Relaxed structures from a DFT study of the reaction SiH2Cl2(g) → SiH2Cl* + Cl* (dissociative adsorption; the two halves go to facing atoms of two dimer rows) at whichever two nearby dimer atoms give the lowest path (bare Ge and bare Ge) on clean Si(001)-2×1, with its top three layers of Ge

They can include metastable forms and reference structures, such as a clean host or a free molecule. Learned potentials proposed many of the starting structures, and made any amorphous part.

A slab (Cl2Ge48H34Si65), relaxed in r2SCAN+rVV10 with the first 64 atoms held:
149
Lattice="15.3748 0 0 0 15.3748 0 0 0 27.5" pbc="T T F"
H 1.922 0.789 6
H 5.766 0.789 6
H 9.609 0.789 6
H 13.453 0.789 6
H 1.922 3.055 6
H 5.766 3.055 6
H 9.609 3.055 6
H 13.453 3.055 6
H 1.922 4.633 6
H 5.766 4.633 6
H 9.609 4.633 6
H 13.453 4.633 6
H 1.922 6.899 6
H 5.766 6.899 6
H 9.609 6.899 6
H 13.453 6.899 6
H 1.922 8.476 6
H 5.766 8.476 6
H 9.609 8.476 6
H 13.453 8.476 6
H 1.922 10.742 6
H 5.766 10.742 6
H 9.609 10.742 6
H 13.453 10.742 6
H 1.922 12.32 6
H 5.766 12.32 6
H 9.609 12.32 6
H 13.453 12.32 6
H 1.922 14.586 6
H 5.766 14.586 6
H 9.609 14.586 6
H 13.453 14.586 6
Si 1.922 1.922 6.968
Si 5.766 1.922 6.968
Si 9.609 1.922 6.968
Si 13.453 1.922 6.968
Si 1.922 5.766 6.968
Si 5.766 5.766 6.968
Si 9.609 5.766 6.968
Si 13.453 5.766 6.968
Si 1.922 9.609 6.968
Si 5.766 9.609 6.968
Si 9.609 9.609 6.968
Si 13.453 9.609 6.968
Si 1.922 13.453 6.968
Si 5.766 13.453 6.968
Si 9.609 13.453 6.968
Si 13.453 13.453 6.968
Si 0 1.922 8.327
Si 3.844 1.922 8.327
Si 7.687 1.922 8.327
Si 11.531 1.922 8.327
Si 0 5.766 8.327
Si 3.844 5.766 8.327
Si 7.687 5.766 8.327
Si 11.531 5.766 8.327
Si 0 9.609 8.327
Si 3.844 9.609 8.327
Si 7.687 9.609 8.327
Si 11.531 9.609 8.327
Si 0 13.453 8.327
Si 3.844 13.453 8.327
Si 7.687 13.453 8.327
Si 11.531 13.453 8.327
Si 3.862 0 9.681
Si 7.65 0 9.691
Si 11.552 0.002 9.678
Si 15.334 0 9.691
Si 3.885 3.844 9.69
Si 7.671 3.844 9.68
Si 11.573 3.843 9.69
Si 15.358 3.844 9.681
Si 3.861 7.687 9.681
Si 7.649 7.688 9.691
Si 11.547 7.687 9.681
Si 15.332 7.688 9.691
Si 3.885 11.531 9.69
Si 7.671 11.531 9.68
Si 11.573 11.53 9.689
Si 15.357 11.532 9.681
Si 1.914 0.001 10.966
Si 9.607 0.003 10.963
Si 1.931 3.847 10.965
Si 9.619 3.844 10.964
Si 1.912 7.687 10.965
Si 9.602 7.691 10.97
Si 1.93 11.533 10.965
Si 9.619 11.531 10.963
Si 5.745 -0.001 11.108
Si 13.43 -0.001 11.11
Si 5.788 3.842 11.108
Si 13.475 3.843 11.109
Si 5.744 7.686 11.108
Si 13.429 7.688 11.11
Si 5.787 11.529 11.107
Si 13.474 11.531 11.109
Ge 1.922 1.924 12.337
Ge 9.61 1.923 12.339
Ge 1.924 5.768 12.343
Ge 9.613 5.765 12.338
Ge 1.916 9.611 12.335
Ge 9.601 9.613 12.343
Ge 1.923 13.454 12.342
Ge 9.612 13.456 12.329
Ge 5.768 1.92 12.546
Ge 13.45 1.921 12.547
Ge 5.767 5.764 12.544
Ge 13.453 5.764 12.545
Ge 5.765 9.607 12.545
Ge 13.442 9.61 12.547
Ge 5.77 13.451 12.542
Ge 13.443 13.451 12.547
Ge 0.06 1.782 13.95
Ge 3.783 2.061 13.949
Ge 7.751 5.893 13.949
Ge 0.053 9.463 13.949
Ge 7.749 9.461 13.949
Ge 3.778 9.742 13.941
Ge 7.764 13.586 13.924
Ge 7.748 1.775 13.954
Ge 11.467 2.056 13.955
Ge 3.788 5.626 13.957
Ge 11.473 5.624 13.954
Ge 0.059 5.901 13.954
Ge 11.461 9.759 13.958
Ge 3.791 13.32 13.952
Ge 11.462 13.303 13.957
Ge 0.055 13.594 13.951
Ge 2.862 0.001 14.778
Ge 0.984 3.841 14.776
Ge 8.673 3.835 14.779
Ge 2.86 7.684 14.777
Ge 10.552 7.687 14.769
Ge 0.965 11.528 14.771
Ge 8.631 11.526 14.829
Ge 10.542 15.368 14.773
Ge 0.501 0 15.641
Ge 3.344 3.841 15.643
Ge 11.034 3.841 15.644
Ge 0.501 7.685 15.641
Ge 8.198 7.676 15.632
Ge 3.327 11.529 15.615
Ge 8.182 15.355 15.631
Ge 11.024 11.531 15.666
H 5.644 9.413 16.734
Cl 7.035 11.877 17.307
Si 5.958 10.219 17.927
H 4.785 10.72 18.658
Cl 7.118 9.131 19.197

A slab (Cl2Ge48H34Si65), relaxed in r2SCAN+rVV10 with the first 64 atoms held:
149
Lattice="15.3748 0 0 0 15.3748 0 0 0 27.5" pbc="T T F"
H 1.922 0.789 6
H 5.766 0.789 6
H 9.609 0.789 6
H 13.453 0.789 6
H 1.922 3.055 6
H 5.766 3.055 6
H 9.609 3.055 6
H 13.453 3.055 6
H 1.922 4.633 6
H 5.766 4.633 6
H 9.609 4.633 6
H 13.453 4.633 6
H 1.922 6.899 6
H 5.766 6.899 6
H 9.609 6.899 6
H 13.453 6.899 6
H 1.922 8.476 6
H 5.766 8.476 6
H 9.609 8.476 6
H 13.453 8.476 6
H 1.922 10.742 6
H 5.766 10.742 6
H 9.609 10.742 6
H 13.453 10.742 6
H 1.922 12.32 6
H 5.766 12.32 6
H 9.609 12.32 6
H 13.453 12.32 6
H 1.922 14.586 6
H 5.766 14.586 6
H 9.609 14.586 6
H 13.453 14.586 6
Si 1.922 1.922 6.968
Si 5.766 1.922 6.968
Si 9.609 1.922 6.968
Si 13.453 1.922 6.968
Si 1.922 5.766 6.968
Si 5.766 5.766 6.968
Si 9.609 5.766 6.968
Si 13.453 5.766 6.968
Si 1.922 9.609 6.968
Si 5.766 9.609 6.968
Si 9.609 9.609 6.968
Si 13.453 9.609 6.968
Si 1.922 13.453 6.968
Si 5.766 13.453 6.968
Si 9.609 13.453 6.968
Si 13.453 13.453 6.968
Si 0 1.922 8.327
Si 3.844 1.922 8.327
Si 7.687 1.922 8.327
Si 11.531 1.922 8.327
Si 0 5.766 8.327
Si 3.844 5.766 8.327
Si 7.687 5.766 8.327
Si 11.531 5.766 8.327
Si 0 9.609 8.327
Si 3.844 9.609 8.327
Si 7.687 9.609 8.327
Si 11.531 9.609 8.327
Si 0 13.453 8.327
Si 3.844 13.453 8.327
Si 7.687 13.453 8.327
Si 11.531 13.453 8.327
Si 3.864 -0.001 9.688
Si 7.649 0 9.69
Si 11.545 0 9.679
Si 15.331 0 9.693
Si 3.896 3.843 9.69
Si 7.679 3.84 9.675
Si 11.558 3.841 9.688
Si 15.353 3.845 9.683
Si 3.873 7.688 9.684
Si 7.653 7.688 9.689
Si 11.54 7.687 9.679
Si 15.331 7.687 9.689
Si 3.893 11.53 9.693
Si 7.677 11.535 9.674
Si 11.557 11.533 9.687
Si 15.354 11.529 9.685
Si 9.602 0 10.967
Si 1.938 3.835 10.958
Si 9.61 3.854 10.977
Si 1.916 7.685 10.958
Si 9.598 7.687 10.973
Si 1.937 11.53 10.967
Si 9.607 11.523 10.974
Si 1.909 15.371 10.972
Si 13.428 0.003 11.11
Si 5.804 3.84 11.104
Si 13.461 3.838 11.099
Si 5.755 7.689 11.115
Si 13.428 7.687 11.103
Si 5.802 11.534 11.105
Si 13.461 11.539 11.097
Si 5.75 15.373 11.115
Ge 1.926 1.925 12.346
Ge 9.61 1.922 12.337
Ge 1.935 5.764 12.328
Ge 9.628 5.768 12.347
Ge 1.927 9.597 12.342
Ge 9.625 9.609 12.342
Ge 9.607 13.453 12.336
Ge 1.925 13.446 12.35
Ge 5.793 1.923 12.548
Ge 13.431 1.926 12.549
Ge 5.835 5.758 12.542
Ge 13.373 5.757 12.527
Ge 5.832 9.619 12.546
Ge 13.371 9.62 12.525
Ge 13.427 13.455 12.543
Ge 5.794 13.45 12.552
Ge 0.048 1.778 13.949
Ge 3.802 2.058 13.946
Ge 3.832 5.575 13.914
Ge 0.017 5.765 13.866
Ge 0.004 9.624 13.879
Ge 3.83 9.808 13.924
Ge 0.039 13.616 13.946
Ge 7.767 1.791 13.968
Ge 11.457 2.077 13.967
Ge 11.422 5.675 13.966
Ge 7.791 5.942 13.985
Ge 7.792 9.431 13.983
Ge 11.42 9.707 13.959
Ge 3.8 13.327 13.951
Ge 11.456 13.308 13.962
Ge 7.769 13.577 13.972
Ge 3.091 7.69 14.736
Ge 2.867 0.007 14.775
Ge 10.548 0.005 14.777
Ge 1.02 3.798 14.81
Ge 8.693 3.859 14.779
Ge 8.704 11.511 14.781
Ge 1.003 11.597 14.809
Ge 10.763 7.694 15.139
Ge 0.648 7.693 15.172
Ge 0.505 0.007 15.639
Ge 8.19 -0.001 15.65
Ge 11.049 3.87 15.647
Ge 11.062 11.512 15.643
Ge 3.39 3.842 15.653
Ge 8.241 7.687 15.716
Ge 3.368 11.546 15.653
Cl 11.983 7.71 17.012
Si 0.329 7.507 17.512
H 14.824 6.372 17.865
H 15.262 8.771 18.143
Cl 2.231 7.065 18.225

A slab (Cl2Ge48H34Si65), relaxed in r2SCAN+rVV10 with the first 64 atoms held:
149
Lattice="15.3748 0 0 0 15.3748 0 0 0 27.5" pbc="T T F"
H 1.922 0.789 6
H 5.766 0.789 6
H 9.609 0.789 6
H 13.453 0.789 6
H 1.922 3.055 6
H 5.766 3.055 6
H 9.609 3.055 6
H 13.453 3.055 6
H 1.922 4.633 6
H 5.766 4.633 6
H 9.609 4.633 6
H 13.453 4.633 6
H 1.922 6.899 6
H 5.766 6.899 6
H 9.609 6.899 6
H 13.453 6.899 6
H 1.922 8.476 6
H 5.766 8.476 6
H 9.609 8.476 6
H 13.453 8.476 6
H 1.922 10.742 6
H 5.766 10.742 6
H 9.609 10.742 6
H 13.453 10.742 6
H 1.922 12.32 6
H 5.766 12.32 6
H 9.609 12.32 6
H 13.453 12.32 6
H 1.922 14.586 6
H 5.766 14.586 6
H 9.609 14.586 6
H 13.453 14.586 6
Si 1.922 1.922 6.968
Si 5.766 1.922 6.968
Si 9.609 1.922 6.968
Si 13.453 1.922 6.968
Si 1.922 5.766 6.968
Si 5.766 5.766 6.968
Si 9.609 5.766 6.968
Si 13.453 5.766 6.968
Si 1.922 9.609 6.968
Si 5.766 9.609 6.968
Si 9.609 9.609 6.968
Si 13.453 9.609 6.968
Si 1.922 13.453 6.968
Si 5.766 13.453 6.968
Si 9.609 13.453 6.968
Si 13.453 13.453 6.968
Si 0 1.922 8.327
Si 3.844 1.922 8.327
Si 7.687 1.922 8.327
Si 11.531 1.922 8.327
Si 0 5.766 8.327
Si 3.844 5.766 8.327
Si 7.687 5.766 8.327
Si 11.531 5.766 8.327
Si 0 9.609 8.327
Si 3.844 9.609 8.327
Si 7.687 9.609 8.327
Si 11.531 9.609 8.327
Si 0 13.453 8.327
Si 3.844 13.453 8.327
Si 7.687 13.453 8.327
Si 11.531 13.453 8.327
Si 3.861 0 9.681
Si 7.647 0 9.691
Si 11.548 0 9.681
Si 15.333 0.001 9.69
Si 3.886 3.843 9.69
Si 7.671 3.842 9.679
Si 11.573 3.843 9.691
Si 15.359 3.844 9.681
Si 3.859 7.687 9.68
Si 7.646 7.688 9.688
Si 11.548 7.688 9.681
Si 15.333 7.688 9.691
Si 3.885 11.53 9.69
Si 7.669 11.533 9.678
Si 11.572 11.53 9.691
Si 15.358 11.531 9.681
Si 1.913 -0.001 10.965
Si 9.6 0.002 10.968
Si 1.932 3.846 10.966
Si 9.617 3.844 10.964
Si 1.912 7.687 10.967
Si 9.598 7.69 10.963
Si 1.932 11.53 10.966
Si 9.614 11.533 10.963
Si 13.431 0.002 11.109
Si 5.789 3.841 11.107
Si 13.477 3.846 11.109
Si 5.743 7.687 11.106
Si 13.431 7.688 11.109
Si 5.789 11.53 11.108
Si 13.476 11.53 11.109
Si 5.744 15.373 11.109
Ge 1.923 1.922 12.338
Ge 9.611 1.925 12.343
Ge 1.927 5.766 12.343
Ge 9.618 5.766 12.331
Ge 1.924 9.609 12.341
Ge 9.612 9.615 12.334
Ge 1.924 13.452 12.339
Ge 9.612 13.452 12.338
Ge 5.768 1.92 12.547
Ge 13.453 1.924 12.547
Ge 5.77 5.764 12.54
Ge 13.456 5.767 12.547
Ge 5.771 9.607 12.545
Ge 13.455 9.61 12.548
Ge 5.769 13.45 12.545
Ge 13.456 13.453 12.543
Ge 11.464 5.627 13.936
Ge 7.756 5.89 13.938
Ge 11.46 9.757 13.933
Ge 11.475 13.32 13.949
Ge 0.062 1.781 13.952
Ge 7.748 1.772 13.959
Ge 3.785 2.062 13.951
Ge 11.474 2.07 13.959
Ge 3.792 5.628 13.954
Ge 0.063 5.904 13.954
Ge 0.062 9.466 13.956
Ge 7.752 9.456 13.953
Ge 3.788 9.748 13.952
Ge 3.788 13.314 13.953
Ge 0.062 13.588 13.952
Ge 7.753 13.579 13.952
Ge 2.865 0 14.772
Ge 10.553 0.005 14.775
Ge 0.984 3.842 14.774
Ge 8.673 3.833 14.773
Ge 2.87 7.688 14.778
Ge 10.596 7.692 14.829
Ge 0.984 11.528 14.775
Ge 8.673 11.518 14.776
Ge 3.344 3.844 15.64
Ge 11.033 3.859 15.641
Ge 0.509 7.685 15.644
Ge 8.184 7.665 15.629
Ge 3.345 11.531 15.64
Ge 11.039 11.532 15.632
Ge 0.505 15.373 15.64
Ge 8.194 15.361 15.641
Cl 11.955 7.728 17.308
H 9.744 9.518 17.798
Si 10.428 8.439 18.527
H 9.577 7.294 18.879
Cl 11.295 9.191 20.207

A slab (Cl2Ge48H36Si65), relaxed in r2SCAN+rVV10 with the first 64 atoms held:
151
Lattice="15.3748 0 0 0 15.3748 0 0 0 27.5" pbc="T T F"
H 1.922 0.789 6
H 5.766 0.789 6
H 9.609 0.789 6
H 13.453 0.789 6
H 1.922 3.055 6
H 5.766 3.055 6
H 9.609 3.055 6
H 13.453 3.055 6
H 1.922 4.633 6
H 5.766 4.633 6
H 9.609 4.633 6
H 13.453 4.633 6
H 1.922 6.899 6
H 5.766 6.899 6
H 9.609 6.899 6
H 13.453 6.899 6
H 1.922 8.476 6
H 5.766 8.476 6
H 9.609 8.476 6
H 13.453 8.476 6
H 1.922 10.742 6
H 5.766 10.742 6
H 9.609 10.742 6
H 13.453 10.742 6
H 1.922 12.32 6
H 5.766 12.32 6
H 9.609 12.32 6
H 13.453 12.32 6
H 1.922 14.586 6
H 5.766 14.586 6
H 9.609 14.586 6
H 13.453 14.586 6
Si 1.922 1.922 6.968
Si 5.766 1.922 6.968
Si 9.609 1.922 6.968
Si 13.453 1.922 6.968
Si 1.922 5.766 6.968
Si 5.766 5.766 6.968
Si 9.609 5.766 6.968
Si 13.453 5.766 6.968
Si 1.922 9.609 6.968
Si 5.766 9.609 6.968
Si 9.609 9.609 6.968
Si 13.453 9.609 6.968
Si 1.922 13.453 6.968
Si 5.766 13.453 6.968
Si 9.609 13.453 6.968
Si 13.453 13.453 6.968
Si 0 1.922 8.327
Si 3.844 1.922 8.327
Si 7.687 1.922 8.327
Si 11.531 1.922 8.327
Si 0 5.766 8.327
Si 3.844 5.766 8.327
Si 7.687 5.766 8.327
Si 11.531 5.766 8.327
Si 0 9.609 8.327
Si 3.844 9.609 8.327
Si 7.687 9.609 8.327
Si 11.531 9.609 8.327
Si 0 13.453 8.327
Si 3.844 13.453 8.327
Si 7.687 13.453 8.327
Si 11.531 13.453 8.327
Si 3.861 0 9.687
Si 7.649 0 9.693
Si 11.548 0 9.686
Si 15.335 0 9.693
Si 3.882 3.842 9.689
Si 7.67 3.841 9.676
Si 11.567 3.841 9.687
Si 15.355 3.842 9.677
Si 3.866 7.687 9.683
Si 7.653 7.687 9.688
Si 11.552 7.687 9.683
Si 15.34 7.687 9.69
Si 3.881 11.533 9.689
Si 7.669 11.534 9.676
Si 11.565 11.534 9.687
Si 15.354 11.533 9.677
Si 1.912 0 10.977
Si 9.6 -0.001 10.976
Si 1.925 3.848 10.962
Si 9.613 3.847 10.963
Si 1.918 7.687 10.967
Si 9.602 7.687 10.966
Si 1.924 11.529 10.961
Si 9.611 11.526 10.965
Si 5.748 0 11.117
Si 13.435 0 11.116
Si 5.79 3.84 11.103
Si 13.471 3.84 11.101
Si 5.755 7.687 11.109
Si 13.442 7.687 11.11
Si 5.789 11.534 11.104
Si 13.47 11.535 11.1
Ge 1.928 1.93 12.344
Ge 9.615 1.928 12.344
Ge 1.959 5.761 12.33
Ge 9.651 5.761 12.327
Ge 1.955 9.614 12.327
Ge 9.645 9.612 12.33
Ge 1.927 13.445 12.346
Ge 9.615 13.445 12.345
Ge 5.755 5.758 12.54
Ge 13.423 5.755 12.537
Ge 5.753 9.616 12.541
Ge 13.42 9.62 12.537
Ge 13.456 13.449 12.55
Ge 5.773 1.925 12.553
Ge 13.456 1.926 12.551
Ge 5.773 13.449 12.552
Ge 3.773 5.626 13.943
Ge 11.446 5.661 13.949
Ge 0.061 5.781 13.891
Ge 7.768 5.8 13.9
Ge 0.06 9.593 13.89
Ge 7.762 9.571 13.908
Ge 11.443 9.717 13.948
Ge 3.769 9.753 13.939
Ge 0.065 1.776 13.961
Ge 7.757 1.778 13.964
Ge 3.79 2.064 13.96
Ge 11.476 2.065 13.962
Ge 3.791 13.312 13.961
Ge 11.477 13.314 13.961
Ge 0.064 13.597 13.963
Ge 7.755 13.594 13.964
Ge 2.866 0.001 14.776
Ge 10.553 0.002 14.778
Ge 1.044 3.796 14.817
Ge 8.73 3.802 14.818
Ge 1.042 11.577 14.818
Ge 8.73 11.57 14.818
Ge 3.213 7.691 15.074
Ge 0.736 7.688 15.209
Ge 10.943 7.689 15.158
Ge 8.456 7.683 15.263
Ge 0.507 0 15.645
Ge 8.194 -0.001 15.648
Ge 11.094 3.865 15.648
Ge 11.095 11.512 15.646
Ge 3.409 3.855 15.664
Ge 3.407 11.521 15.663
H 0.165 7.688 16.631
H 11.493 7.691 16.591
Cl 3.991 7.703 17.133
Si 7.603 7.622 17.49
H 6.777 6.414 17.705
H 6.864 8.86 17.822
Cl 9.214 7.499 18.775

A slab (Cl2Ge48H34Si65), relaxed in r2SCAN+rVV10 with the first 64 atoms held:
149
Lattice="15.3748 0 0 0 15.3748 0 0 0 27.5" pbc="T T F"
H 1.922 0.789 6
H 5.766 0.789 6
H 9.609 0.789 6
H 13.453 0.789 6
H 1.922 3.055 6
H 5.766 3.055 6
H 9.609 3.055 6
H 13.453 3.055 6
H 1.922 4.633 6
H 5.766 4.633 6
H 9.609 4.633 6
H 13.453 4.633 6
H 1.922 6.899 6
H 5.766 6.899 6
H 9.609 6.899 6
H 13.453 6.899 6
H 1.922 8.476 6
H 5.766 8.476 6
H 9.609 8.476 6
H 13.453 8.476 6
H 1.922 10.742 6
H 5.766 10.742 6
H 9.609 10.742 6
H 13.453 10.742 6
H 1.922 12.32 6
H 5.766 12.32 6
H 9.609 12.32 6
H 13.453 12.32 6
H 1.922 14.586 6
H 5.766 14.586 6
H 9.609 14.586 6
H 13.453 14.586 6
Si 1.922 1.922 6.968
Si 5.766 1.922 6.968
Si 9.609 1.922 6.968
Si 13.453 1.922 6.968
Si 1.922 5.766 6.968
Si 5.766 5.766 6.968
Si 9.609 5.766 6.968
Si 13.453 5.766 6.968
Si 1.922 9.609 6.968
Si 5.766 9.609 6.968
Si 9.609 9.609 6.968
Si 13.453 9.609 6.968
Si 1.922 13.453 6.968
Si 5.766 13.453 6.968
Si 9.609 13.453 6.968
Si 13.453 13.453 6.968
Si 0 1.922 8.327
Si 3.844 1.922 8.327
Si 7.687 1.922 8.327
Si 11.531 1.922 8.327
Si 0 5.766 8.327
Si 3.844 5.766 8.327
Si 7.687 5.766 8.327
Si 11.531 5.766 8.327
Si 0 9.609 8.327
Si 3.844 9.609 8.327
Si 7.687 9.609 8.327
Si 11.531 9.609 8.327
Si 0 13.453 8.327
Si 3.844 13.453 8.327
Si 7.687 13.453 8.327
Si 11.531 13.453 8.327
Si 3.857 0 9.679
Si 7.644 0 9.692
Si 11.551 0 9.689
Si 15.335 0 9.69
Si 3.87 3.841 9.687
Si 7.667 3.845 9.683
Si 11.582 3.844 9.692
Si 15.364 3.84 9.674
Si 3.851 7.687 9.679
Si 7.644 7.688 9.688
Si 11.56 7.687 9.685
Si 15.339 7.688 9.689
Si 3.869 11.533 9.686
Si 7.667 11.529 9.683
Si 11.582 11.53 9.693
Si 15.364 11.535 9.674
Si 1.913 0 10.967
Si 9.596 -0.001 10.973
Si 9.624 3.84 10.963
Si 1.921 3.854 10.975
Si 1.91 7.687 10.973
Si 9.603 7.686 10.958
Si 1.921 11.522 10.975
Si 9.624 11.534 10.964
Si 5.741 0.001 11.108
Si 13.436 0 11.117
Si 5.774 3.836 11.096
Si 13.49 3.841 11.106
Si 5.741 7.687 11.1
Si 13.442 7.688 11.117
Si 5.774 11.539 11.095
Si 13.49 11.534 11.106
Ge 1.921 1.922 12.336
Ge 9.613 1.926 12.349
Ge 1.939 5.767 12.345
Ge 9.62 5.77 12.335
Ge 1.939 9.608 12.344
Ge 9.62 9.603 12.336
Ge 1.921 13.453 12.337
Ge 9.612 13.447 12.35
Ge 5.743 1.923 12.544
Ge 5.688 5.756 12.521
Ge 13.522 5.757 12.546
Ge 5.686 9.619 12.522
Ge 13.521 9.618 12.548
Ge 5.742 13.453 12.543
Ge 13.48 1.924 12.553
Ge 13.48 13.45 12.553
Ge 7.73 1.767 13.948
Ge 11.516 5.575 13.918
Ge 7.697 5.758 13.87
Ge 7.696 9.616 13.87
Ge 11.516 9.807 13.92
Ge 7.728 13.608 13.947
Ge 0.082 1.793 13.971
Ge 3.772 2.073 13.962
Ge 11.486 2.056 13.952
Ge 3.738 5.674 13.959
Ge 0.107 5.94 13.987
Ge 0.107 9.431 13.986
Ge 3.737 9.705 13.959
Ge 3.773 13.306 13.962
Ge 11.486 13.326 13.952
Ge 0.081 13.578 13.972
Ge 10.776 7.69 14.737
Ge 2.864 0.002 14.775
Ge 10.549 0.004 14.777
Ge 8.692 3.787 14.81
Ge 1.018 3.858 14.781
Ge 1.018 11.512 14.78
Ge 8.69 11.588 14.808
Ge 3.086 7.689 15.137
Ge 8.332 7.688 15.17
Ge 0.508 -0.001 15.649
Ge 8.187 0 15.641
Ge 3.378 3.868 15.642
Ge 3.378 11.51 15.642
Ge 11.061 3.841 15.655
Ge 0.563 7.686 15.718
Ge 11.057 11.541 15.655
Cl 4.323 7.69 17
Si 8.016 7.679 17.518
H 7.331 6.457 17.991
H 7.358 8.909 18.007
Cl 9.951 7.65 18.273

A slab (Cl2Ge48H34Si65), relaxed in r2SCAN+rVV10 with the first 64 atoms held:
149
Lattice="15.3748 0 0 0 15.3748 0 0 0 27.5" pbc="T T F"
H 1.922 0.789 6
H 5.766 0.789 6
H 9.609 0.789 6
H 13.453 0.789 6
H 1.922 3.055 6
H 5.766 3.055 6
H 9.609 3.055 6
H 13.453 3.055 6
H 1.922 4.633 6
H 5.766 4.633 6
H 9.609 4.633 6
H 13.453 4.633 6
H 1.922 6.899 6
H 5.766 6.899 6
H 9.609 6.899 6
H 13.453 6.899 6
H 1.922 8.476 6
H 5.766 8.476 6
H 9.609 8.476 6
H 13.453 8.476 6
H 1.922 10.742 6
H 5.766 10.742 6
H 9.609 10.742 6
H 13.453 10.742 6
H 1.922 12.32 6
H 5.766 12.32 6
H 9.609 12.32 6
H 13.453 12.32 6
H 1.922 14.586 6
H 5.766 14.586 6
H 9.609 14.586 6
H 13.453 14.586 6
Si 1.922 1.922 6.968
Si 5.766 1.922 6.968
Si 9.609 1.922 6.968
Si 13.453 1.922 6.968
Si 1.922 5.766 6.968
Si 5.766 5.766 6.968
Si 9.609 5.766 6.968
Si 13.453 5.766 6.968
Si 1.922 9.609 6.968
Si 5.766 9.609 6.968
Si 9.609 9.609 6.968
Si 13.453 9.609 6.968
Si 1.922 13.453 6.968
Si 5.766 13.453 6.968
Si 9.609 13.453 6.968
Si 13.453 13.453 6.968
Si 0 1.922 8.327
Si 3.844 1.922 8.327
Si 7.687 1.922 8.327
Si 11.531 1.922 8.327
Si 0 5.766 8.327
Si 3.844 5.766 8.327
Si 7.687 5.766 8.327
Si 11.531 5.766 8.327
Si 0 9.609 8.327
Si 3.844 9.609 8.327
Si 7.687 9.609 8.327
Si 11.531 9.609 8.327
Si 0 13.453 8.327
Si 3.844 13.453 8.327
Si 7.687 13.453 8.327
Si 11.531 13.453 8.327
Si 3.857 0 9.679
Si 7.644 0 9.692
Si 11.551 0 9.689
Si 15.335 0 9.691
Si 3.87 3.841 9.686
Si 7.667 3.845 9.683
Si 11.582 3.844 9.693
Si 15.364 3.84 9.674
Si 3.851 7.687 9.678
Si 7.644 7.688 9.688
Si 11.56 7.687 9.685
Si 15.339 7.688 9.689
Si 3.869 11.534 9.686
Si 7.667 11.529 9.683
Si 11.582 11.53 9.693
Si 15.364 11.535 9.674
Si 1.913 0 10.967
Si 9.596 -0.001 10.973
Si 9.624 3.838 10.963
Si 1.921 3.854 10.974
Si 1.91 7.687 10.972
Si 9.603 7.686 10.957
Si 1.921 11.522 10.974
Si 9.624 11.533 10.965
Si 5.74 0.001 11.107
Si 13.436 0 11.118
Si 5.774 3.836 11.095
Si 13.491 3.841 11.107
Si 5.741 7.688 11.099
Si 13.442 7.688 11.118
Si 5.774 11.539 11.095
Si 13.49 11.534 11.107
Ge 1.921 1.923 12.336
Ge 1.939 5.767 12.344
Ge 9.62 5.769 12.332
Ge 1.938 9.608 12.343
Ge 9.618 9.6 12.337
Ge 1.92 13.452 12.338
Ge 9.613 1.925 12.35
Ge 9.612 13.447 12.35
Ge 5.743 1.922 12.543
Ge 5.687 5.756 12.519
Ge 13.523 5.758 12.548
Ge 5.685 9.62 12.52
Ge 13.521 9.617 12.549
Ge 5.742 13.453 12.542
Ge 13.48 1.925 12.555
Ge 13.48 13.45 12.553
Ge 7.729 1.766 13.946
Ge 11.515 5.577 13.918
Ge 7.697 5.76 13.865
Ge 7.693 9.617 13.871
Ge 11.516 9.807 13.921
Ge 7.728 13.609 13.946
Ge 0.083 1.794 13.972
Ge 3.772 2.074 13.961
Ge 11.487 2.058 13.954
Ge 3.739 5.674 13.956
Ge 0.109 5.94 13.988
Ge 0.109 9.431 13.986
Ge 3.736 9.706 13.956
Ge 3.772 13.306 13.962
Ge 11.486 13.329 13.952
Ge 0.081 13.578 13.973
Ge 10.773 7.692 14.738
Ge 2.865 0.003 14.775
Ge 10.549 0.006 14.778
Ge 8.688 3.788 14.807
Ge 1.021 3.858 14.782
Ge 1.018 11.513 14.78
Ge 8.689 11.589 14.807
Ge 3.09 7.69 15.134
Ge 8.327 7.688 15.169
Ge 0.508 -0.001 15.65
Ge 8.186 0.001 15.641
Ge 3.381 3.869 15.641
Ge 3.378 11.51 15.641
Ge 11.054 3.844 15.656
Ge 0.57 7.686 15.717
Ge 11.056 11.543 15.654
Cl 4.333 7.693 16.994
Si 8.016 7.635 17.518
H 7.301 6.419 17.961
H 7.392 8.869 18.04
Cl 9.951 7.536 18.266
